Relaxed structures from a DFT study of interstitial B at the 90° Shockley partial in Si (Fd-3m)

They can include metastable forms and reference structures, such as a clean host or a free molecule. Learned potentials proposed many of the starting structures, and made any amorphous part.

The defect in the dipole's cell (BSi576, net moment 1 μB), relaxed in r2SCAN:
577
Lattice="18.8602 -18.9094 0.0129 21.0645 18.9094 -0.0214 0 0 15.3992" pbc="T T T"
Si 19.635 -16.15 0.022
Si 21.823 -15.345 0.021
Si 15.049 -13.023 0.013
Si 21.735 -12.988 0.013
Si 17.274 -12.217 0.015
Si 23.92 -12.155 0.008
Si 10.541 -9.883 0.016
Si 17.254 -9.85 0.011
Si 23.901 -9.813 0.003
Si 19.482 -9.058 0.008
Si 19.52 -6.698 0.007
Si 8.261 -5.884 0.01
Si 15.068 -5.906 0.003
Si 21.749 -5.902 0.003
Si 34.847 -3.669 0.035
Si 8.188 -3.51 0
Si 15.169 -3.538 0.002
Si 21.859 -3.545 0.004
Si 3.686 -2.754 0.022
Si 17.444 -2.763 0.001
Si 24.092 -2.746 -0.001
Si 17.737 -0.413 0.009
Si 24.344 -0.395 0.012
Si 36.724 -0.422 0.006
Si 34.498 0.316 -0.009
Si 1.091 0.398 0.036
Si 19.975 0.394 -0.004
Si 26.598 0.389 -0.005
Si 33.972 2.648 -0.001
Si 20.249 2.744 0.005
Si 26.944 2.733 0.013
Si 7.335 2.793 0.001
Si 13.737 2.891 0.012
Si 22.494 3.547 0.008
Si 36.185 3.52 -0.003
Si 15.947 3.599 0.002
Si 29.329 5.836 0.032
Si 16.011 5.933 0.001
Si 22.608 5.905 0.004
Si 31.585 6.618 0.007
Si 18.222 6.703 -0.001
Si 24.85 6.687 0.011
Si 18.25 9.048 0.001
Si 24.887 9.052 0.004
Si 13.849 9.824 0.014
Si 20.456 9.846 -0.002
Si 27.123 9.834 0.012
Si 13.832 12.158 0.037
Si 20.428 12.201 -0.002
Si 27.103 12.208 0.001
Si 16.036 12.913 0.011
Si 22.634 12.996 -0.003
Si 22.544 15.354 -0.003
Si 18.128 16.127 0.006
Si 3.354 -0.395 0.085
Si 7.63 0.43 0.073
Si 29.253 3.445 0.057
Si 13.344 0.609 0.261
Si 11.131 0.616 1.255
B 31.51 -0.26 1.406
Si 11.722 -3.429 1.805
Si 10.57 2.868 1.757
Si 16.309 -16.15 1.94
Si 18.512 -15.346 1.944
Si 18.416 -12.99 1.938
Si 25.022 -12.952 1.919
Si 13.893 -12.264 1.94
Si 20.624 -12.197 1.935
Si 13.89 -9.871 1.93
Si 20.596 -9.841 1.93
Si 27.19 -9.806 1.897
Si 16.13 -9.069 1.938
Si 29.408 -9.078 1.912
Si 9.428 -9.047 1.942
Si 22.805 -9.039 1.929
Si 29.409 -6.754 1.914
Si 16.167 -6.693 1.939
Si 22.841 -6.689 1.925
Si 9.436 -6.641 1.93
Si 18.415 -5.912 1.934
Si 25.058 -5.905 1.914
Si 11.688 -5.83 1.868
Si 25.161 -3.553 1.915
Si 18.521 -3.549 1.938
Si 33.759 -2.859 1.948
Si 20.772 -2.755 1.929
Si 27.387 -2.791 1.927
Si 14.059 -2.707 1.906
Si 33.427 -0.522 1.897
Si 21.004 -0.4 1.939
Si 27.685 -0.444 1.887
Si 23.251 0.406 1.92
Si 37.743 0.406 1.933
Si 16.959 2.747 1.931
Si 4.072 2.765 1.936
Si 23.585 2.752 1.936
Si 32.742 3.366 1.933
Si 19.183 3.541 1.932
Si 6.223 3.614 1.904
Si 12.704 3.729 1.916
Si 32.72 5.784 1.924
Si 19.292 5.896 1.926
Si 25.964 5.892 1.938
Si 12.729 6.036 1.922
Si 14.945 6.731 1.925
Si 21.513 6.698 1.927
Si 8.34 6.778 1.855
Si 28.258 9.039 1.939
Si 14.955 9.058 1.93
Si 21.554 9.057 1.925
Si 17.158 9.828 1.93
Si 23.777 9.852 1.927
Si 17.135 12.165 1.937
Si 23.758 12.216 1.925
Si 19.319 12.983 1.925
Si 25.98 13.014 1.926
Si 19.234 15.334 1.927
Si 21.413 16.145 1.924
Si 21.105 18.505 1.936
Si 31.587 -5.939 1.969
Si 31.567 -3.587 2.014
Si 4.839 -3.53 1.951
Si 7.062 -2.704 1.958
Si 14.525 -0.377 2.006
Si 4.481 0.419 2.006
Si 16.744 0.393 1.958
Si 30.401 2.621 1.992
Si 25.868 3.524 1.953
Si 28.229 6.644 1.963
Si 6.793 -0.337 2.109
Si 29.911 0.281 2.401
Si 11.23 -0.343 3.463
Si 9.461 3.688 3.692
Si 26.089 -9.064 3.831
Si 12.776 -9.038 3.847
Si 26.097 -6.736 3.841
Si 12.794 -6.637 3.824
Si 28.312 -6.032 3.841
Si 21.861 -3.547 3.846
Si 24.091 -2.755 3.838
Si 10.662 -2.651 3.753
Si 24.324 -0.402 3.824
Si 36.682 -0.409 3.843
Si 26.564 0.353 3.783
Si 34.435 0.372 3.807
Si 34.008 2.715 3.849
Si 13.676 2.78 3.823
Si 15.894 3.544 3.85
Si 36.223 3.543 3.845
Si 15.989 5.894 3.846
Si 9.445 6.014 3.758
Si 18.204 6.677 3.85
Si 11.638 6.778 3.841
Si 18.241 9.025 3.848
Si 11.638 9.099 3.843
Si 24.903 9.075 3.85
Si 13.853 9.833 3.845
Si 20.445 9.837 3.85
Si 20.422 12.192 3.848
Si 27.146 12.262 3.847
Si 22.625 12.99 3.848
Si 22.532 15.346 3.847
Si 18.132 16.141 3.849
Si 19.639 -16.144 3.873
Si 21.825 -15.34 3.872
Si 15.07 -13.004 3.862
Si 21.729 -12.99 3.862
Si 17.292 -12.209 3.864
Si 23.922 -12.191 3.854
Si 10.547 -9.877 3.861
Si 17.265 -9.846 3.859
Si 23.889 -9.847 3.851
Si 19.49 -9.058 3.856
Si 19.527 -6.699 3.853
Si 15.056 -5.876 3.863
Si 21.752 -5.902 3.85
Si 8.325 -5.803 3.864
Si 28.335 -3.725 3.851
Si 34.838 -3.611 3.877
Si 15.13 -3.499 3.868
Si 8.314 -3.387 3.856
Si 3.664 -2.759 3.867
Si 17.423 -2.75 3.865
Si 3.34 -0.399 3.879
Si 17.704 -0.399 3.928
Si 1.11 0.409 3.865
Si 13.427 0.422 3.9
Si 19.965 0.396 3.89
Si 20.253 2.746 3.858
Si 26.988 2.693 3.872
Si 7.287 2.897 3.857
Si 29.331 3.405 3.946
Si 22.497 3.551 3.856
Si 29.355 5.814 3.897
Si 22.614 5.913 3.852
Si 31.607 6.627 3.853
Si 24.857 6.703 3.853
Si 27.144 9.873 3.852
Si 13.839 12.163 3.853
Si 16.029 12.955 3.854
Si 30.462 -2.846 3.989
Si 7.698 0.607 4.127
Si 29.879 -0.617 4.593
Si 9.903 0.608 5.123
Si 27.685 -0.607 5.583
Si 10.438 2.854 5.624
Si 11.712 -3.439 5.739
Si 33.489 -0.431 5.746
Si 12.65 3.586 5.749
Si 8.351 6.752 5.709
Si 16.304 -16.152 5.802
Si 18.509 -15.353 5.803
Si 18.412 -12.995 5.795
Si 25.016 -12.941 5.795
Si 13.942 -12.206 5.788
Si 20.62 -12.206 5.791
Si 20.587 -9.851 5.786
Si 13.917 -9.832 5.773
Si 27.193 -9.825 5.752
Si 22.795 -9.057 5.777
Si 29.399 -9.063 5.781
Si 9.429 -9.05 5.787
Si 16.152 -9.049 5.783
Si 16.185 -6.683 5.778
Si 22.82 -6.711 5.778
Si 29.403 -6.741 5.785
Si 9.435 -6.648 5.785
Si 31.613 -6.011 5.801
Si 18.431 -5.907 5.779
Si 25.03 -5.94 5.769
Si 11.683 -5.836 5.763
Si 31.597 -3.691 5.833
Si 25.091 -3.605 5.775
Si 4.823 -3.541 5.784
Si 18.541 -3.549 5.777
Si 27.299 -2.896 5.76
Si 20.793 -2.752 5.776
Si 33.725 -2.801 5.778
Si 7.033 -2.705 5.774
Si 14.02 -2.701 5.817
Si 21.071 -0.402 5.787
Si 4.313 0.41 5.837
Si 23.314 0.404 5.768
Si 37.752 0.405 5.768
Si 16.942 2.741 5.779
Si 4.069 2.775 5.789
Si 23.593 2.755 5.775
Si 19.173 3.534 5.777
Si 25.868 3.529 5.771
Si 32.865 3.516 5.794
Si 6.227 3.632 5.802
Si 12.696 5.932 5.753
Si 19.288 5.89 5.773
Si 25.965 5.897 5.773
Si 32.785 5.886 5.779
Si 14.911 6.691 5.763
Si 21.51 6.694 5.773
Si 28.221 6.67 5.786
Si 14.937 9.03 5.763
Si 21.552 9.053 5.772
Si 28.254 9.056 5.775
Si 17.145 9.81 5.766
Si 23.774 9.847 5.772
Si 17.13 12.152 5.763
Si 23.752 12.209 5.771
Si 19.315 12.983 5.771
Si 25.972 13.006 5.768
Si 19.237 15.339 5.771
Si 21.42 16.148 5.775
Si 21.138 18.513 5.779
Si 6.524 -0.371 5.89
Si 14.259 -0.339 5.948
Si 16.579 0.4 5.851
Si 30.642 2.688 5.862
Si 31.308 0.39 6.08
Si 9.812 -0.374 7.309
Si 10.412 -2.682 7.596
Si 26.748 0.348 7.58
Si 9.457 3.678 7.585
Si 9.435 6.001 7.636
Si 19.631 -16.15 7.735
Si 21.82 -15.347 7.728
Si 15.066 -13.003 7.722
Si 21.732 -12.99 7.718
Si 17.288 -12.206 7.722
Si 23.917 -12.159 7.712
Si 10.548 -9.865 7.717
Si 17.261 -9.84 7.715
Si 23.897 -9.817 7.706
Si 12.785 -9.056 7.7
Si 19.488 -9.053 7.712
Si 26.105 -9.035 7.679
Si 12.817 -6.67 7.676
Si 19.524 -6.692 7.711
Si 26.132 -6.695 7.692
Si 8.262 -5.883 7.709
Si 15.074 -5.9 7.705
Si 21.753 -5.899 7.706
Si 28.346 -5.933 7.709
Si 28.399 -3.59 7.709
Si 34.836 -3.645 7.671
Si 8.189 -3.509 7.7
Si 15.174 -3.533 7.703
Si 21.861 -3.54 7.709
Si 3.687 -2.752 7.726
Si 17.45 -2.76 7.704
Si 24.096 -2.746 7.701
Si 17.746 -0.41 7.712
Si 24.438 -0.401 7.653
Si 36.729 -0.416 7.698
Si 19.989 0.393 7.698
Si 34.516 0.359 7.679
Si 20.25 2.744 7.7
Si 27.009 2.709 7.663
Si 34.01 2.698 7.727
Si 7.333 2.793 7.702
Si 13.734 2.891 7.71
Si 22.495 3.546 7.695
Si 29.317 3.46 7.701
Si 36.219 3.541 7.718
Si 15.944 3.599 7.698
Si 16.01 5.933 7.691
Si 22.607 5.905 7.697
Si 29.35 5.851 7.695
Si 31.605 6.644 7.699
Si 11.639 6.744 7.676
Si 18.22 6.702 7.695
Si 24.848 6.689 7.694
Si 18.25 9.045 7.692
Si 11.639 9.068 7.681
Si 24.887 9.055 7.697
Si 13.857 9.797 7.692
Si 20.454 9.848 7.696
Si 27.12 9.845 7.697
Si 13.849 12.12 7.699
Si 20.428 12.203 7.696
Si 27.102 12.216 7.694
Si 16.034 12.928 7.679
Si 22.634 12.999 7.698
Si 22.546 15.357 7.701
Si 18.125 16.13 7.689
Si 30.62 -2.883 7.789
Si 3.35 -0.395 7.804
Si 1.085 0.398 7.771
Si 7.628 0.43 7.776
Si 13.342 0.609 7.961
Si 31.184 -0.629 8.181
Si 11.13 0.615 8.955
Si 33.295 -0.642 9.409
Si 11.723 -3.427 9.506
Si 10.57 2.865 9.457
Si 18.409 -12.998 9.647
Si 25.02 -12.956 9.622
Si 13.887 -12.265 9.644
Si 20.619 -12.2 9.641
Si 13.89 -9.871 9.633
Si 20.595 -9.843 9.635
Si 27.184 -9.815 9.602
Si 16.129 -9.069 9.642
Si 29.398 -9.088 9.621
Si 9.428 -9.042 9.642
Si 22.805 -9.038 9.632
Si 29.399 -6.765 9.627
Si 16.169 -6.691 9.642
Si 22.843 -6.686 9.63
Si 9.437 -6.638 9.631
Si 18.417 -5.91 9.637
Si 25.061 -5.897 9.62
Si 11.689 -5.827 9.57
Si 18.526 -3.546 9.641
Si 25.162 -3.544 9.625
Si 33.775 -2.925 9.61
Si 20.779 -2.751 9.632
Si 27.384 -2.768 9.636
Si 14.061 -2.705 9.607
Si 21.053 -0.399 9.624
Si 27.632 -0.417 9.606
Si 23.325 0.398 9.585
Si 4.072 2.762 9.64
Si 16.96 2.753 9.629
Si 23.597 2.75 9.61
Si 32.717 3.376 9.634
Si 19.185 3.543 9.628
Si 25.875 3.519 9.593
Si 6.222 3.611 9.607
Si 12.704 3.726 9.615
Si 32.712 5.793 9.624
Si 19.291 5.898 9.623
Si 25.967 5.891 9.609
Si 12.729 6.032 9.62
Si 14.948 6.72 9.619
Si 21.514 6.697 9.623
Si 28.222 6.672 9.619
Si 8.336 6.771 9.559
Si 14.961 9.042 9.617
Si 21.553 9.056 9.623
Si 28.254 9.058 9.618
Si 17.159 9.825 9.616
Si 23.777 9.849 9.623
Si 17.134 12.162 9.609
Si 23.757 12.213 9.625
Si 19.316 12.984 9.621
Si 25.98 13.011 9.626
Si 19.225 15.336 9.617
Si 21.405 16.144 9.623
Si 16.296 -16.165 9.666
Si 18.502 -15.355 9.66
Si 31.618 -6.085 9.654
Si 31.632 -3.783 9.676
Si 4.838 -3.533 9.653
Si 7.062 -2.706 9.659
Si 14.529 -0.376 9.705
Si 4.484 0.417 9.716
Si 16.747 0.398 9.656
Si 29.846 0.37 9.731
Si 37.662 0.381 9.676
Si 30.362 2.686 9.672
Si 21.055 18.498 9.659
Si 6.795 -0.339 9.813
Si 11.233 -0.344 11.162
Si 9.462 3.682 11.392
Si 12.77 -9.042 11.549
Si 26.102 -9.038 11.534
Si 26.126 -6.699 11.544
Si 12.792 -6.64 11.526
Si 28.34 -5.954 11.549
Si 34.862 -3.67 11.544
Si 10.662 -2.651 11.454
Si 24.099 -2.741 11.546
Si 24.341 -0.387 11.539
Si 34.075 0.239 11.523
Si 26.575 0.411 11.521
Si 13.679 2.78 11.522
Si 26.938 2.752 11.55
Si 22.508 3.545 11.542
Si 22.618 5.908 11.545
Si 9.444 6.006 11.458
Si 18.204 6.683 11.549
Si 24.863 6.693 11.541
Si 11.637 6.766 11.542
Si 18.237 9.032 11.546
Si 11.637 9.084 11.543
Si 24.904 9.067 11.544
Si 13.865 9.776 11.549
Si 20.444 9.835 11.549
Si 27.145 9.865 11.55
Si 20.416 12.19 11.547
Si 27.146 12.256 11.547
Si 16.039 12.909 11.541
Si 22.622 12.985 11.548
Si 22.523 15.341 11.547
Si 18.126 16.137 11.543
Si 19.641 -16.147 11.578
Si 21.827 -15.338 11.575
Si 15.029 -13.053 11.568
Si 21.733 -12.985 11.564
Si 17.26 -12.237 11.569
Si 23.926 -12.18 11.556
Si 10.543 -9.879 11.565
Si 17.25 -9.868 11.562
Si 23.901 -9.832 11.552
Si 19.479 -9.068 11.559
Si 19.524 -6.706 11.556
Si 15.054 -5.877 11.564
Si 21.752 -5.9 11.553
Si 8.324 -5.805 11.565
Si 28.41 -3.615 11.554
Si 15.13 -3.499 11.569
Si 21.867 -3.544 11.552
Si 8.314 -3.39 11.556
Si 30.626 -2.904 11.59
Si 3.658 -2.765 11.568
Si 17.423 -2.748 11.564
Si 30.785 -0.575 11.601
Si 3.33 -0.406 11.58
Si 17.717 -0.397 11.619
Si 36.485 -0.442 11.55
Si 1.095 0.402 11.566
Si 13.43 0.422 11.598
Si 19.987 0.395 11.574
Si 33.904 2.628 11.559
Si 20.261 2.746 11.552
Si 7.29 2.892 11.558
Si 15.896 3.549 11.551
Si 29.233 3.519 11.577
Si 36.149 3.48 11.556
Si 15.989 5.9 11.55
Si 29.318 5.885 11.561
Si 31.588 6.624 11.552
Si 13.863 12.087 11.554
Si 7.706 0.604 11.826
Si 9.908 0.607 12.825
Si 10.441 2.853 13.325
Si 27.19 -9.83 13.449
Si 11.712 -3.439 13.438
Si 37.675 0.376 13.434
Si 12.654 3.583 13.449
Si 8.35 6.747 13.407
Si 16.283 -16.174 13.493
Si 18.493 -15.363 13.497
Si 18.405 -13.004 13.492
Si 25.017 -12.943 13.493
Si 13.878 -12.273 13.487
Si 20.616 -12.204 13.488
Si 13.885 -9.878 13.471
Si 20.593 -9.845 13.484
Si 9.425 -9.054 13.49
Si 16.127 -9.078 13.482
Si 29.393 -9.073 13.475
Si 22.804 -9.04 13.475
Si 29.398 -6.754 13.476
Si 9.433 -6.651 13.486
Si 16.171 -6.703 13.476
Si 22.841 -6.687 13.476
Si 31.619 -6.087 13.484
Si 18.419 -5.918 13.478
Si 25.057 -5.892 13.467
Si 11.681 -5.838 13.463
Si 31.653 -3.789 13.49
Si 18.533 -3.557 13.475
Si 4.822 -3.549 13.483
Si 25.156 -3.54 13.472
Si 33.798 -2.948 13.488
Si 20.786 -2.755 13.475
Si 27.38 -2.768 13.467
Si 7.031 -2.708 13.472
Si 14.019 -2.7 13.516
Si 21.062 -0.403 13.486
Si 27.598 -0.416 13.451
Si 4.321 0.409 13.526
Si 16.584 0.402 13.543
Si 23.3 0.407 13.477
Si 29.816 0.376 13.455
Si 16.947 2.744 13.479
Si 30.344 2.685 13.496
Si 4.074 2.773 13.485
Si 23.58 2.758 13.48
Si 32.704 3.36 13.489
Si 19.18 3.535 13.474
Si 25.845 3.543 13.483
Si 6.23 3.631 13.5
Si 32.703 5.781 13.48
Si 12.699 5.928 13.454
Si 19.29 5.893 13.473
Si 25.955 5.906 13.479
Si 14.913 6.69 13.477
Si 21.515 6.689 13.472
Si 28.213 6.669 13.5
Si 14.938 9.028 13.488
Si 21.553 9.049 13.471
Si 28.25 9.053 13.484
Si 17.146 9.809 13.474
Si 23.777 9.838 13.472
Si 17.127 12.15 13.476
Si 23.752 12.202 13.469
Si 19.311 12.98 13.473
Si 25.973 12.997 13.47
Si 19.223 15.335 13.473
Si 21.408 16.144 13.473
Si 21.092 18.504 13.461
Si 33.32 -0.668 13.614
Si 6.528 -0.374 13.584
Si 14.262 -0.338 13.644
Si 31.274 -0.635 14.897
Si 9.813 -0.375 15.009
Si 10.411 -2.683 15.296
Si 9.459 3.679 15.284
Si 9.437 6.002 15.335
Si 12.776 -9.068 15.397
Si 26.108 -9.029 15.373
Si 12.812 -6.679 15.373
Si 26.138 -6.687 15.385
Si 28.353 -5.926 15.395
Si 28.421 -3.579 15.39
Si 30.642 -2.875 15.38
Si 11.641 6.744 15.373
Si 11.641 9.068 15.377
